Relaxed crystal structures

ZnV3O8 (C2/m), relaxed in r2SCAN+U:
{"group": "I2/m", "cell": {"a": 9.868, "b": 8.374, "c": 14.322, "beta": 90.43}, "sites": [["Zn", "8j", 0.6698, 0.6924, 0.6543], ["V", "8j", 0.3369, 0.8102, 0.6534], ["V", "4i", 0.1719, 0.5, 0.5225], ["V", "4i", 0.8357, 0, 0.5229], ["V", "4i", 0.9473, 0.5, 0.7004], ["V", "4i", 0.0559, 0, 0.7031], ["O", "8j", 0.483, 0.7602, 0.6111], ["O", "4i", 0.4044, 0, 0.7321], ["O", "4i", 0.5832, 0.5, 0.7334], ["O", "4i", 0.2698, 0, 0.5871], ["O", "4i", 0.7185, 0.5, 0.572], ["O", "8j", 0.3505, 0.6643, 0.7652], ["O", "8j", 0.6436, 0.8386, 0.771], ["O", "8j", 0.2195, 0.6618, 0.5834], ["O", "8j", 0.7752, 0.8437, 0.5756], ["O", "4i", 0.9783, 0.5, 0.5785], ["O", "4i", 0.0159, 0, 0.5808]]}

ZnV3O8 (C2/c), relaxed in r2SCAN+U:
{"group": "I2/a", "cell": {"a": 8.428, "b": 9.829, "c": 14.311, "beta": 90.24}, "sites": [["Zn", "8f", 0.1925, 0.329, 0.6536], ["V", "8f", 0.8073, 0.3379, 0.6534], ["V", "8f", 0.5076, 0.1677, 0.522], ["V", "8f", 0.5029, 0.9438, 0.7016], ["O", "8f", 0.9887, 0.4128, 0.7336], ["O", "8f", 0.9878, 0.2744, 0.5824], ["O", "8f", 0.6581, 0.3473, 0.7645], ["O", "8f", 0.3321, 0.3564, 0.7732], ["O", "8f", 0.7504, 0.4848, 0.6122], ["O", "8f", 0.6673, 0.2181, 0.5816], ["O", "8f", 0.3522, 0.2286, 0.5746], ["O", "8f", 0.4969, 0.9829, 0.5795]]}

ZnV3O8 (Ima2), relaxed in r2SCAN+U:
{"group": "Ima2", "cell": {"a": 8.397, "b": 14.283, "c": 9.877}, "sites": [["Zn", "8c", 0.4438, 0.6534, 0.672], ["V", "8c", 0.562, 0.6522, 0.3409], ["V", "4b", 0.25, 0.5267, 0.167], ["V", "4b", 0.75, 0.5193, 0.8325], ["V", "4b", 0.25, 0.7047, 0.9417], ["V", "4b", 0.75, 0.6995, 0.0531], ["O", "8c", 0.5131, 0.6096, 0.4872], ["O", "4b", 0.75, 0.7309, 0.407], ["O", "4b", 0.25, 0.7337, 0.5827], ["O", "4b", 0.75, 0.58, 0.2775], ["O", "4b", 0.25, 0.5834, 0.7314], ["O", "8c", 0.4167, 0.7617, 0.3542], ["O", "8c", 0.5901, 0.7732, 0.6472], ["O", "8c", 0.4101, 0.5799, 0.2271], ["O", "8c", 0.5935, 0.5786, 0.7821], ["O", "4b", 0.25, 0.5821, 0.9883], ["O", "4b", 0.75, 0.5774, 0.023]]}

Zn3V5O15 (P-1), relaxed in r2SCAN+U:
{"group": "P-1", "cell": {"a": 9.969, "b": 8.437, "c": 9.703, "alpha": 63.26, "beta": 58.22, "gamma": 88.02}, "sites": [["Zn", "2i", 0.0199, 0.0444, 0.3037], ["Zn", "2i", 0.0316, 0.6563, 0.3273], ["Zn", "2i", 0.6418, 0.5198, 0.324], ["V", "2i", 0.6843, 0.1546, 0.302], ["V", "2i", 0.6466, 0.9824, 0.0465], ["V", "2i", 0.3105, 0.4772, 0.0474], ["V", "2i", 0.2475, 0.7934, 0.4091], ["V", "2i", 0.3454, 0.2995, 0.4109], ["O", "2i", 0.8741, 0.1448, 0.215], ["O", "2i", 0.6732, 0.2574, 0.4619], ["O", "2i", 0.8573, 0.7692, 0.464], ["O", "2i", 0.6843, 0.4077, 0.1683], ["O", "2i", 0.1495, 0.92, 0.1544], ["O", "2i", 0.5859, 0.8932, 0.525], ["O", "2i", 0.6079, 0.5652, 0.5241], ["O", "2i", 0.8768, 0.075, 0.5354], ["O", "2i", 0.8691, 0.4058, 0.522], ["O", "2i", 0.6335, 0.0923, 0.1589], ["O", "2i", 0.6541, 0.7728, 0.1651], ["O", "2i", 0.2126, 0.2656, 0.144], ["O", "2i", 0.1804, 0.5662, 0.1647], ["O", "2i", 0.4031, 0.9116, 0.1618], ["O", "2i", 0.4324, 0.4267, 0.1635]]}

V4O9 (Pbcn), relaxed in r2SCAN+U:
{"group": "Pbcn", "cell": {"a": 8.409, "b": 10.19, "c": 8.141}, "sites": [["V", "8d", 0.1794, 0.996, 0.0503], ["V", "8d", 0.0011, 0.2968, 0.0392], ["O", "8d", 0.179, 0.9741, 0.2445], ["O", "8d", 0.0028, 0.1245, 0.0112], ["O", "8d", 0.165, 0.3695, 0.9678], ["O", "8d", 0.8385, 0.3643, 0.9595], ["O", "4c", 0, 0.3273, 0.25]]}

V4O9 (C2/m), relaxed in r2SCAN+U:
{"group": "C2/m", "cell": {"a": 8.36, "b": 10.271, "c": 8.558, "beta": 90.04}, "sites": [["V", "4i", 0.1785, 0, 0.1792], ["V", "4i", 0.8176, 0, 0.275], ["V", "8j", -0.0041, 0.2891, 0.2951], ["O", "4i", 0.1809, 0, 0.993], ["O", "4i", 0.8134, 0, 0.461], ["O", "8j", 0.0006, 0.1236, 0.2348], ["O", "8j", 0.1564, 0.3659, 0.2312], ["O", "8j", 0.8304, 0.3665, 0.2365], ["O", "4h", 0, 0.2921, 0.5]]}

ZnV7O17 (C2/m), relaxed in r2SCAN+U:
{"group": "I2/m", "cell": {"a": 8.331, "b": 10.286, "c": 16.865, "beta": 91.08}, "sites": [["Zn", "4i", 0.8186, 0, 0.1032], ["V", "4i", 0.1851, 0, 0.1123], ["V", "4i", 0.3302, 0.5, 0.1639], ["V", "4i", 0.6852, 0.5, 0.1036], ["V", "8j", 0.0058, 0.2957, 0.1035], ["V", "8j", 0.5033, 0.2125, 0.1043], ["O", "4i", 0.1934, 0, 0.0153], ["O", "4i", 0.3359, 0.5, 0.2589], ["O", "4i", 0.6856, 0.5, 0.0094], ["O", "8j", 0.0054, 0.1288, 0.1234], ["O", "8j", 0.5082, 0.3797, 0.135], ["O", "8j", 0.8414, 0.3693, 0.1373], ["O", "8j", 0.1734, 0.3683, 0.1372], ["O", "8j", 0.3415, 0.1344, 0.1361], ["O", "8j", 0.6652, 0.1357, 0.1349], ["O", "4g", 0, 0.3129, 0], ["O", "4h", 0.5, 0.2092, 0]]}

ZnV7O17 (C2/m), relaxed in r2SCAN+U:
{"group": "I2/m", "cell": {"a": 8.348, "b": 10.288, "c": 16.877, "beta": 88.95}, "sites": [["Zn", "4i", 0.6893, 0.5, 0.1452], ["V", "4i", 0.3228, 0.5, 0.1468], ["V", "4i", 0.1829, 0, 0.0861], ["V", "4i", 0.8228, 0, 0.1382], ["V", "8j", 0.4951, 0.2099, 0.148], ["V", "8j", 0.0126, 0.2903, 0.1444], ["O", "4i", 0.3067, 0.5, 0.2409], ["O", "4i", 0.1807, 0, 0.9912], ["O", "4i", 0.8191, 0, 0.2352], ["O", "8j", 0.5003, 0.3756, 0.1223], ["O", "8j", 0.0069, 0.1224, 0.1168], ["O", "8j", 0.6644, 0.1357, 0.121], ["O", "8j", 0.3366, 0.1322, 0.1116], ["O", "8j", 0.1739, 0.3694, 0.1091], ["O", "8j", 0.8486, 0.3646, 0.1176], ["O", "8j", 0.4804, 0.2033, 0.2516]]}

ZnV7O17 (P-1), relaxed in r2SCAN:
{"group": "P-1", "cell": {"a": 8.224, "b": 10.241, "c": 10.881, "alpha": 59.43, "beta": 67.96, "gamma": 90.19}, "sites": [["Zn", "2i", 0.7068, 0.889, 0.2086], ["V", "2i", 0.0697, 0.8803, 0.2221], ["V", "2i", 0.1545, 0.3232, 0.3324], ["V", "2i", 0.5747, 0.3897, 0.2102], ["V", "2i", 0.9079, 0.187, 0.1969], ["V", "2i", 0.8863, 0.59, 0.217], ["V", "2i", 0.4106, 0.1001, 0.213], ["V", "2i", 0.3878, 0.6809, 0.1896], ["O", "2i", 0.1645, 0.9645, 0.0302], ["O", "2i", 0.0575, 0.228, 0.5222], ["O", "2i", 0.6695, 0.5055, 0.0228], ["O", "2i", 0.8777, -0.0045, 0.2444], ["O", "2i", 0.8651, 0.7273, 0.2689], ["O", "2i", 0.3628, 0.2302, 0.2812], ["O", "2i", 0.3638, 0.4757, 0.2716], ["O", "2i", 0.7049, 0.2269, 0.2476], ["O", "2i", 0.6897, 0.4637, 0.2964], ["O", "2i", 0.0197, 0.2193, 0.2836], ["O", "2i", 0.0405, 0.4939, 0.2638], ["O", "2i", 0.2235, 0.0243, 0.2233], ["O", "2i", 0.2064, 0.7249, 0.2823], ["O", "2i", 0.4978, 0.9567, 0.3047], ["O", "2i", 0.5645, 0.7441, 0.1977], ["O", "2i", 0.0314, 0.3095, -0.0101], ["O", "2i", 0.57, 0.2183, 0.0117]]}

ZnV7O17 (P-1), relaxed in r2SCAN+U:
{"group": "P-1", "cell": {"a": 8.245, "b": 10.261, "c": 10.877, "alpha": 59.33, "beta": 67.82, "gamma": 90.17}, "sites": [["Zn", "2i", 0.7066, 0.8893, 0.208], ["V", "2i", 0.0681, 0.8788, 0.224], ["V", "2i", 0.1554, 0.324, 0.3306], ["V", "2i", 0.5756, 0.3912, 0.2068], ["V", "2i", 0.907, 0.1858, 0.1978], ["V", "2i", 0.8851, 0.5898, 0.2173], ["V", "2i", 0.4099, 0.0988, 0.2139], ["V", "2i", 0.3879, 0.6813, 0.1899], ["O", "2i", 0.1642, 0.9639, 0.0311], ["O", "2i", 0.0596, 0.2292, 0.5213], ["O", "2i", 0.672, 0.5071, 0.0184], ["O", "2i", 0.8764, 0.9949, 0.2449], ["O", "2i", 0.8634, 0.7263, 0.2696], ["O", "2i", 0.3635, 0.2304, 0.2798], ["O", "2i", 0.3647, 0.4772, 0.269], ["O", "2i", 0.7051, 0.2269, 0.2464], ["O", "2i", 0.6896, 0.4633, 0.2961], ["O", "2i", 0.0172, 0.2176, 0.2851], ["O", "2i", 0.0396, 0.4946, 0.2628], ["O", "2i", 0.2227, 0.0233, 0.225], ["O", "2i", 0.2058, 0.7231, 0.2843], ["O", "2i", 0.497, 0.9557, 0.3058], ["O", "2i", 0.564, 0.7441, 0.1984], ["O", "2i", 0.0331, 0.3083, 0.9903], ["O", "2i", 0.5697, 0.216, 0.012]]}

ZnV7O17 (P2), relaxed in r2SCAN+U:
{"group": "P2", "cell": {"a": 8.353, "b": 10.174, "c": 8.677, "beta": 90.48}, "sites": [["Zn", "2e", 0.8115, -0.005, 0.7833], ["V", "2e", 0.1745, 0.9956, 0.8042], ["V", "2e", 0.6767, 0.5033, 0.7086], ["V", "2e", 0.319, 0.497, 0.8167], ["V", "2e", 0.0004, 0.291, 0.7981], ["V", "2e", 1.0016, 0.7043, 0.701], ["V", "2e", 0.4922, 0.2076, 0.7014], ["V", "2e", 0.4927, 0.797, 0.7988], ["O", "2e", 0.1779, 0.9824, 0.9895], ["O", "2e", 0.6753, 0.5175, 0.5269], ["O", "2e", 0.3174, 0.4835, 0.9999], ["O", "2e", 0.0035, 0.1221, 0.7479], ["O", "2e", 0.0012, 0.8742, 0.7412], ["O", "2e", 0.495, 0.3771, 0.7498], ["O", "2e", 0.4935, 0.625, 0.7673], ["O", "2e", 0.1631, 0.3713, 0.7383], ["O", "2e", 0.8377, 0.6337, 0.7709], ["O", "2e", 0.6503, 0.1347, 0.775], ["O", "2e", 0.3267, 0.8712, 0.7273], ["O", "2e", 0.8359, 0.3631, 0.7308], ["O", "2e", 0.1642, 0.6338, 0.7768], ["O", "2e", 0.3253, 0.1323, 0.7619], ["O", "2e", 0.6506, 0.8631, 0.7181], ["O", "1a", 0, 0.2981, 0], ["O", "1b", 0, 0.684, 0.5], ["O", "1d", 0.5, 0.1929, 0.5], ["O", "1c", 0.5, 0.8241, 0]]}

ZnV7O17 (C2), relaxed in r2SCAN+U:
{"group": "C2", "cell": {"a": 8.354, "b": 10.16, "c": 17.092, "beta": 90.37}, "sites": [["Zn", "4c", 0.1883, -0.0037, 0.1242], ["V", "4c", 0.8258, 0.9923, 0.0921], ["V", "4c", 0.1754, 0.0043, 0.3511], ["V", "4c", 0.8209, 0.9962, 0.4116], ["V", "4c", 0.0074, 0.2932, 0.1021], ["V", "4c", 0.0113, 0.7036, 0.1486], ["V", "4c", 0.0004, 0.2972, 0.3985], ["V", "4c", 0.0036, 0.7045, 0.3529], ["O", "4c", 0.8192, 0.9755, 0.9989], ["O", "4c", 0.1712, 0.0196, 0.2583], ["O", "4c", 0.8219, 0.9791, 0.5043], ["O", "4c", 0.9976, 0.1222, 0.1193], ["O", "4c", 0.9992, 0.8713, 0.1282], ["O", "4c", -0.0062, 0.1245, 0.3811], ["O", "4c", -0.0044, 0.8776, 0.3724], ["O", "4c", 0.1765, 0.3672, 0.1359], ["O", "4c", 0.8532, 0.3623, 0.1447], ["O", "4c", 0.1763, 0.6322, 0.1128], ["O", "4c", 0.8525, 0.6327, 0.1129], ["O", "4c", 0.1661, 0.3726, 0.3665], ["O", "4c", 0.8377, 0.3671, 0.3617], ["O", "4c", 0.1652, 0.6333, 0.3946], ["O", "4c", 0.8361, 0.6324, 0.3842], ["O", "4c", 0.0161, 0.683, 0.254], ["O", "2a", 0, 0.3184, 0], ["O", "2b", 0, 0.3183, 0.5]]}
